Relaxed structures from a DFT study of interstitial O in HfO2 (P21/c)

They can include metastable forms and reference structures, such as a clean host or a free molecule. Learned potentials proposed many of the starting structures, and made any amorphous part.

A periodic cell (Hf48O97, charge +1, net moment 1 μB), relaxed in r2SCAN:
145
Lattice="-4.2421 10.3633 -5.2226 4.2421 10.3633 5.2226 11.0983 -5.1817 -5.2226" pbc="T T T"
Hf 7.742 7.586 -8.918
O 6.198 6.415 -7.958
O 6.618 3.866 -7.709
O 6.667 9.097 -7.721
O 8.485 1.706 -7.072
O 3.375 6.906 -7.024
O 8.504 6.9 -7.037
Hf 5.056 2.806 -6.722
Hf -0.023 8 -6.749
Hf 5.103 7.97 -6.743
Hf 7.31 0.204 -6.306
Hf 2.187 5.411 -6.309
Hf 7.335 5.363 -6.332
Hf 2.242 10.577 -6.339
Hf 7.302 10.575 -6.307
O 9.032 -0.871 -6.023
O 3.9 4.32 -6.031
O -1.208 9.485 -5.991
O 3.94 9.493 -6.041
O 9.016 9.477 -6.029
O 8.978 4.166 -5.924
O 5.756 6.491 -5.356
O 10.843 6.494 -5.355
O 0.663 11.709 -5.363
O 10.873 -3.858 -5.335
O 5.745 1.334 -5.34
O 10.856 1.32 -5.321
O 0.614 6.534 -5.328
O 5.734 11.694 -5.333
O 10.808 11.674 -5.337
O 6.216 3.847 -5.106
O 1.144 9.043 -5.119
O 6.23 9.011 -5.111
O -2.06 11.413 -4.566
O 8.064 0.881 -4.424
O 8.067 6.039 -4.439
O 2.931 6.061 -4.412
O 2.943 11.232 -4.418
O 8.031 11.206 -4.406
Hf -0.333 10.276 -4.21
Hf 9.763 -0.227 -4.122
Hf 4.657 4.973 -4.141
Hf 9.785 4.957 -4.113
Hf 4.665 10.143 -4.13
Hf 9.731 10.095 -4.14
Hf 9.759 15.32 -4.132
Hf 6.881 2.385 -3.707
Hf 12.002 2.366 -3.681
Hf 6.872 7.529 -3.713
Hf 1.758 7.563 -3.7
Hf 11.987 7.554 -3.701
Hf 11.81 12.645 -3.714
Hf 6.865 12.733 -3.701
Hf 1.811 12.773 -3.701
O -1.739 8.653 -3.462
O 8.599 -1.732 -3.419
O 3.48 3.468 -3.428
O 8.593 3.474 -3.387
O 8.588 8.607 -3.42
O 3.467 8.65 -3.418
O 3.501 13.843 -3.403
O 8.59 13.802 -3.433
O -1.637 13.854 -3.402
O -2.029 9.923 -2.931
O 10.42 1.249 -2.721
O 5.317 1.263 -2.737
O 5.295 6.44 -2.732
O 10.423 6.434 -2.721
O 0.159 6.459 -2.719
O 5.29 11.619 -2.722
O 10.358 11.57 -2.716
O 0.247 11.675 -2.746
O 5.3 16.812 -2.719
O 5.798 -1.253 -2.504
O 0.68 3.934 -2.501
O 5.795 3.93 -2.502
O 10.919 3.923 -2.493
O 0.596 9.113 -2.514
O 5.792 9.099 -2.504
O 10.905 9.091 -2.498
O 0.694 14.312 -2.503
O 5.803 14.297 -2.495
O 2.526 1.698 -1.852
O 7.63 1.725 -1.81
O 12.731 1.721 -1.793
O 2.483 6.913 -1.803
O 7.619 6.887 -1.813
O 12.737 6.905 -1.805
O 2.518 12.098 -1.793
O 7.592 12.088 -1.802
O 2.504 17.272 -1.813
Hf -0.891 2.809 -1.524
Hf 4.23 2.817 -1.549
Hf 9.342 2.814 -1.513
Hf 4.222 7.989 -1.527
Hf 9.333 7.982 -1.518
Hf -0.879 13.178 -1.531
Hf 4.234 13.181 -1.511
Hf -0.857 7.914 -1.444
Hf 1.32 0.228 -1.122
Hf 1.345 5.383 -1.088
Hf 6.443 5.398 -1.086
Hf 11.559 5.401 -1.087
Hf 1.329 10.588 -1.101
Hf 6.433 10.573 -1.094
Hf 1.328 15.774 -1.095
O 3.048 4.305 -0.811
O 8.156 4.306 -0.792
O 13.283 4.323 -0.815
O 3.036 9.494 -0.815
O 8.159 9.491 -0.815
O 3.037 14.69 -0.797
O 4.867 6.517 -0.118
O 9.985 6.518 -0.11
O 4.867 11.701 -0.111
O 5.36 3.85 0.109
O 10.476 3.85 0.113
O 0.244 3.852 0.115
O 0.254 9.012 0.116
O 5.351 9.031 0.107
O 10.475 9.031 0.114
O 0.243 14.204 0.109
O 5.347 14.226 0.116
O 0.25 19.378 0.126
O 2.071 6.049 0.805
O 12.293 6.047 0.813
O 7.185 6.059 0.806
O 2.06 11.23 0.801
O 7.185 11.239 0.791
O 2.065 16.483 0.799
Hf 3.798 4.971 1.09
Hf 8.914 4.979 1.089
Hf 3.783 10.15 1.079
Hf 8.902 10.155 1.081
Hf 3.773 15.339 1.089
Hf 6.007 7.56 1.517
Hf 11.116 7.558 1.525
Hf 6.004 12.74 1.506
O 2.612 8.642 1.805
O 7.716 8.661 1.811
O 2.598 13.84 1.807
O 4.431 6.451 2.5
O 4.43 11.629 2.491
O 4.922 9.114 2.717
Hf 3.348 7.996 3.69

A periodic cell (Hf48O97), relaxed in r2SCAN:
145
Lattice="-4.2421 10.3633 -5.2226 4.2421 10.3633 5.2226 11.0983 -5.1817 -5.2226" pbc="T T T"
Hf 7.749 7.553 -8.93
O 6.18 6.437 -7.949
O 6.619 3.919 -7.704
O 6.669 9.105 -7.72
O 8.517 1.741 -7.072
O 3.368 6.917 -7.021
O 8.507 6.855 -7.05
Hf 5.1 7.985 -6.75
Hf 5.077 2.813 -6.74
Hf -0.027 8.004 -6.746
Hf 7.322 0.23 -6.327
Hf 2.186 5.41 -6.304
Hf 7.308 5.385 -6.292
Hf 2.213 10.575 -6.327
Hf 7.309 10.577 -6.307
O 9.043 -0.85 -6.05
O -1.141 9.61 -6.139
O 3.911 4.329 -6.038
O 3.936 9.507 -6.047
O 9.023 9.48 -6.03
O 8.985 4.251 -5.917
O 10.845 -3.846 -5.334
O 5.745 1.335 -5.346
O 10.847 1.346 -5.323
O 0.602 6.525 -5.319
O 5.742 6.514 -5.337
O 10.845 6.498 -5.343
O 0.639 11.708 -5.344
O 5.739 11.695 -5.329
O 10.84 11.71 -5.333
O 6.214 3.849 -5.096
O 1.152 9.044 -5.138
O 6.231 9.023 -5.108
O -2.129 11.322 -4.506
O 8.063 0.888 -4.432
O 2.924 6.056 -4.409
O 8.052 6.063 -4.403
O 2.935 11.224 -4.412
O 8.049 11.219 -4.407
Hf -0.417 10.209 -4.217
Hf 9.773 -0.214 -4.134
Hf 4.651 4.976 -4.134
Hf 9.769 4.959 -4.111
Hf 4.654 10.142 -4.133
Hf 9.773 10.136 -4.138
Hf 9.772 15.324 -4.126
O -1.288 8.148 -3.972
Hf 6.877 2.381 -3.698
Hf 11.992 2.369 -3.691
Hf 11.985 7.547 -3.703
Hf 1.736 7.558 -3.695
Hf 6.874 7.56 -3.692
Hf 1.777 12.747 -3.7
Hf 6.871 12.732 -3.7
Hf 11.975 12.717 -3.72
O 8.599 -1.724 -3.432
O 3.488 3.461 -3.438
O 8.585 3.471 -3.379
O 3.473 8.635 -3.427
O 8.598 8.639 -3.414
O -1.638 13.834 -3.41
O 3.498 13.809 -3.426
O 8.589 13.809 -3.432
O -1.913 9.152 -3.077
O 5.308 1.262 -2.733
O 10.415 1.255 -2.718
O 0.211 6.39 -2.689
O 5.3 6.443 -2.722
O 10.415 6.443 -2.712
O 0.205 11.621 -2.742
O 5.296 11.616 -2.722
O 10.426 11.619 -2.734
O 5.295 16.81 -2.71
O 5.802 -1.251 -2.517
O 0.68 3.906 -2.498
O 5.793 3.935 -2.493
O 10.915 3.925 -2.492
O 0.644 9.101 -2.512
O 5.79 9.108 -2.499
O 10.917 9.11 -2.506
O 0.683 14.282 -2.501
O 5.799 14.295 -2.497
O 7.618 1.729 -1.799
O 12.731 1.724 -1.795
O 2.493 1.762 -1.832
O 2.494 6.916 -1.793
O 7.612 6.915 -1.784
O 12.721 6.909 -1.793
O 2.498 12.1 -1.79
O 7.602 12.09 -1.798
O 2.476 17.307 -1.755
Hf -0.894 2.802 -1.523
Hf 4.221 2.818 -1.537
Hf 9.337 2.812 -1.51
Hf -0.871 7.994 -1.493
Hf 4.217 7.986 -1.526
Hf 9.343 7.993 -1.519
Hf -0.893 13.161 -1.53
Hf 4.23 13.171 -1.522
Hf 1.327 0.245 -1.119
Hf 1.325 5.389 -1.087
Hf 6.44 5.401 -1.079
Hf 11.556 5.398 -1.078
Hf 1.324 10.581 -1.096
Hf 6.436 10.576 -1.088
Hf 1.325 15.745 -1.087
O 3.056 4.325 -0.818
O 8.162 4.323 -0.797
O 13.286 4.32 -0.81
O 3.046 9.503 -0.821
O 8.166 9.507 -0.818
O 3.063 14.698 -0.834
O 4.867 6.519 -0.109
O 9.98 6.52 -0.101
O 4.865 11.698 -0.113
O 5.359 3.847 0.114
O 10.474 3.847 0.116
O 0.244 3.852 0.114
O 0.249 9.024 0.112
O 5.356 9.026 0.111
O 10.485 9.036 0.1
O 0.229 14.185 0.098
O 5.353 14.217 0.111
O 0.276 19.402 0.118
O 2.061 6.043 0.814
O 7.165 6.03 0.839
O 12.29 6.041 0.821
O 2.051 11.21 0.812
O 7.176 11.221 0.812
O 1.961 16.255 0.854
Hf 3.788 4.966 1.091
Hf 8.904 4.97 1.098
Hf 3.784 10.144 1.083
Hf 8.903 10.147 1.081
Hf 3.77 15.316 1.098
Hf 6.001 7.559 1.528
Hf 11.115 7.561 1.524
Hf 6.001 12.744 1.512
O 2.615 8.632 1.798
O 7.741 8.611 1.777
O 2.632 13.768 1.782
O 4.429 6.433 2.501
O 4.428 11.612 2.494
O 4.924 9.107 2.717
Hf 3.357 7.993 3.698

A periodic cell (Hf48O97, charge -2), relaxed in r2SCAN:
145
Lattice="-4.2421 10.3633 -5.2226 4.2421 10.3633 5.2226 11.0983 -5.1817 -5.2226" pbc="T T T"
Hf 7.712 7.592 -8.919
O 6.18 6.42 -7.988
O 6.703 3.868 -7.753
O 6.644 9.147 -7.736
O 8.482 1.667 -7.134
O 3.383 6.906 -7.026
O 8.363 7.102 -6.965
Hf 5.108 2.828 -6.742
Hf 5.138 7.944 -6.739
Hf -0.048 8.036 -6.694
Hf 7.645 5.237 -6.396
Hf 7.301 0.227 -6.339
Hf 2.184 5.418 -6.298
Hf 2.191 10.577 -6.293
Hf 7.311 10.587 -6.317
O 3.883 4.312 -6.051
O -1.199 9.576 -6.05
O 9.059 9.557 -6.063
O 9.022 -0.86 -6.043
O 3.93 9.466 -6.023
O 8.712 3.667 -5.455
O 10.821 -3.835 -5.363
O 5.746 1.33 -5.367
O 10.844 11.701 -5.37
O 10.851 1.366 -5.334
O 0.594 6.516 -5.322
O 5.754 6.508 -5.334
O 10.831 6.509 -5.326
O 0.63 11.709 -5.336
O 5.753 11.678 -5.302
O 6.16 3.849 -5.115
O 1.102 9.04 -5.099
O 6.261 9.02 -5.12
O 8.137 6.038 -4.5
O 8.061 0.904 -4.434
O 2.924 6.062 -4.423
O 2.963 11.232 -4.409
O 8.056 11.23 -4.411
O -2.233 11.27 -4.434
Hf 4.665 4.989 -4.167
Hf 9.76 -0.19 -4.142
Hf 9.77 4.878 -4.058
Hf 4.668 10.116 -4.139
Hf 9.77 10.135 -4.145
Hf 9.787 15.33 -4.134
Hf -0.592 10.133 -4.013
Hf 6.896 7.5 -3.76
O -1.479 8.292 -3.751
Hf 11.997 12.685 -3.782
Hf 6.946 2.445 -3.719
Hf 11.97 2.37 -3.719
Hf 11.971 7.536 -3.71
Hf 1.716 7.572 -3.694
Hf 1.764 12.727 -3.71
Hf 6.885 12.73 -3.677
O 8.598 -1.721 -3.431
O 3.48 3.467 -3.433
O 3.485 8.626 -3.426
O 8.608 8.619 -3.442
O -1.628 13.816 -3.442
O 3.481 13.824 -3.386
O 8.6 13.829 -3.42
O 8.477 3.646 -3.089
O 5.338 1.29 -2.754
O 10.393 1.285 -2.72
O 0.194 6.406 -2.71
O 5.322 6.445 -2.736
O 10.419 6.417 -2.696
O 5.309 11.609 -2.715
O 10.39 11.595 -2.749
O 0.239 11.672 -2.729
O 5.296 16.825 -2.692
O 5.789 -1.243 -2.489
O 0.672 3.917 -2.495
O 5.782 3.945 -2.488
O 10.911 3.899 -2.465
O 0.74 9.078 -2.495
O 5.816 9.094 -2.514
O 10.909 9.088 -2.501
O 0.674 14.296 -2.513
O 5.795 14.29 -2.482
O -1.649 10.03 -2.113
O 2.497 1.747 -1.815
O 7.635 1.69 -1.793
O 12.716 1.737 -1.814
O 7.652 6.847 -1.845
O 2.514 6.898 -1.802
O 12.718 6.904 -1.799
O 2.51 12.077 -1.788
O 7.623 12.083 -1.796
O 2.469 17.305 -1.76
Hf -1.016 8.088 -1.585
Hf -0.903 2.812 -1.531
Hf 4.23 2.815 -1.531
Hf 4.223 7.987 -1.543
Hf 9.337 7.978 -1.527
Hf -0.912 13.158 -1.528
Hf 4.218 13.161 -1.514
Hf 9.32 2.814 -1.432
Hf 1.315 0.242 -1.109
Hf 1.301 5.423 -1.096
Hf 6.445 5.393 -1.078
Hf 11.552 5.404 -1.068
Hf 1.289 10.573 -1.102
Hf 6.444 10.57 -1.093
Hf 1.322 15.737 -1.114
O 3.043 4.322 -0.818
O 13.268 4.316 -0.817
O 3.047 9.499 -0.82
O 8.158 9.475 -0.809
O 3.062 14.691 -0.839
O 8.119 4.281 -0.666
O 4.881 6.518 -0.127
O 9.972 6.518 -0.093
O 4.877 11.689 -0.113
O 0.23 3.867 0.108
O 5.358 3.855 0.116
O 10.473 3.851 0.149
O 5.363 9.028 0.103
O 10.475 9.031 0.117
O 0.214 9.071 0.115
O 0.228 14.183 0.095
O 5.345 14.21 0.121
O 0.245 19.399 0.085
O 12.288 6.046 0.817
O 2.06 6.052 0.812
O 7.182 6.077 0.836
O 2.053 11.217 0.808
O 7.188 11.23 0.804
O 1.969 16.241 0.813
Hf 3.781 4.962 1.075
Hf 8.896 4.972 1.142
Hf 3.778 10.15 1.068
Hf 8.921 10.166 1.092
Hf 3.771 15.327 1.096
Hf 6.006 7.574 1.53
Hf 11.12 7.566 1.541
Hf 6.013 12.748 1.519
O 2.599 8.64 1.782
O 7.723 8.663 1.822
O 2.617 13.775 1.779
O 4.427 6.448 2.475
O 4.429 11.622 2.483
O 4.909 9.119 2.706
Hf 3.343 7.997 3.676
